Relaxed crystal structures

Ta2Si3Te (Cmcm), relaxed in r2SCAN+rVV10:
{"group": "Cmcm", "cell": {"a": 3.525, "b": 34.293, "c": 3.546}, "sites": [["Ta", "4c", 0, 0.4559, 0.25], ["Ta", "4c", 0, 0.1586, 0.25], ["Si", "4c", 0, 0.0235, 0.25], ["Si", "4c", 0, 0.8971, 0.25], ["Si", "4c", 0, 0.6028, 0.25], ["Te", "4c", 0, 0.2986, 0.25]]}

HfTaSi3Cl (Cmcm), relaxed in r2SCAN+rVV10:
{"group": "Cmcm", "cell": {"a": 3.497, "b": 32.75, "c": 3.516}, "sites": [["Ta", "4c", 0, 0.4532, 0.25], ["Hf", "4c", 0, 0.1696, 0.25], ["Si", "4c", 0, 0.0249, 0.25], ["Si", "4c", 0, 0.8909, 0.25], ["Si", "4c", 0, 0.6091, 0.25], ["Cl", "4c", 0, 0.2889, 0.25]]}

TaSi2 (Cmcm), relaxed in r2SCAN+rVV10:
{"group": "Cmcm", "cell": {"a": 3.53, "b": 14.173, "c": 3.553}, "sites": [["Ta", "4c", 0, 0.3894, 0.25], ["Si", "4c", 0, 0.0573, 0.25], ["Si", "4c", 0, 0.7498, 0.25]]}

Ta2Si3Te (P4/nmm), relaxed in r2SCAN+rVV10:
{"group": "P4/nmm", "origin": 2, "cell": {"a": 3.301, "c": 18.834}, "sites": [["Ta", "2c", 0.25, 0.25, 0.8925], ["Ta", "2c", 0.25, 0.25, 0.3211], ["Si", "2c", 0.25, 0.25, 0.0355], ["Si", "2c", 0.25, 0.25, 0.1794], ["Si", "2c", 0.25, 0.25, 0.7524], ["Te", "2c", 0.25, 0.25, 0.5885]]}

Th3Si4I2 (P-3m1), relaxed in r2SCAN+rVV10:
{"group": "P-3m1", "cell": {"a": 4.156, "c": 15.821}, "sites": [["Th", "1a", 0, 0, 0], ["Th", "2c", 0, 0, 0.2495], ["Si", "2d", "1/3", "2/3", 0.1294], ["Si", "2d", "1/3", "2/3", 0.8703], ["I", "2d", "1/3", "2/3", 0.6082]]}

Th3Si4Cl2 (P-3m1), relaxed in r2SCAN+rVV10:
{"group": "P-3m1", "cell": {"a": 4.1, "c": 14.321}, "sites": [["Th", "1a", 0, 0, 0], ["Th", "2c", 0, 0, 0.2782], ["Si", "2d", "1/3", "2/3", 0.1448], ["Si", "2d", "1/3", "2/3", 0.8562], ["Cl", "2d", "1/3", "2/3", 0.5962]]}

Th3ReSi4Cl (P-3m1), relaxed in r2SCAN+rVV10:
{"group": "P-3m1", "cell": {"a": 4.174, "c": 26.664}, "sites": [["Th", "2c", 0, 0, 0.078], ["Th", "2c", 0, 0, 0.232], ["Th", "2c", 0, 0, 0.3797], ["Si", "2d", "1/3", "2/3", 0], ["Si", "2d", "1/3", "2/3", 0.1541], ["Si", "2d", "1/3", "2/3", 0.8448], ["Re", "2d", "1/3", "2/3", 0.3125], ["Si", "2d", "1/3", "2/3", 0.6925], ["Cl", "2d", "1/3", "2/3", 0.552]]}

Th4Si3Cl2 (P-3m1), relaxed in r2SCAN+rVV10:
{"group": "P-3m1", "cell": {"a": 4.245, "c": 16.12}, "sites": [["Th", "2d", "1/3", "2/3", 0.1059], ["Th", "2c", 0, 0, 0.3129], ["Si", "1a", 0, 0, 0], ["Si", "2d", "1/3", "2/3", 0.7826], ["Cl", "2d", "1/3", "2/3", 0.4173]]}
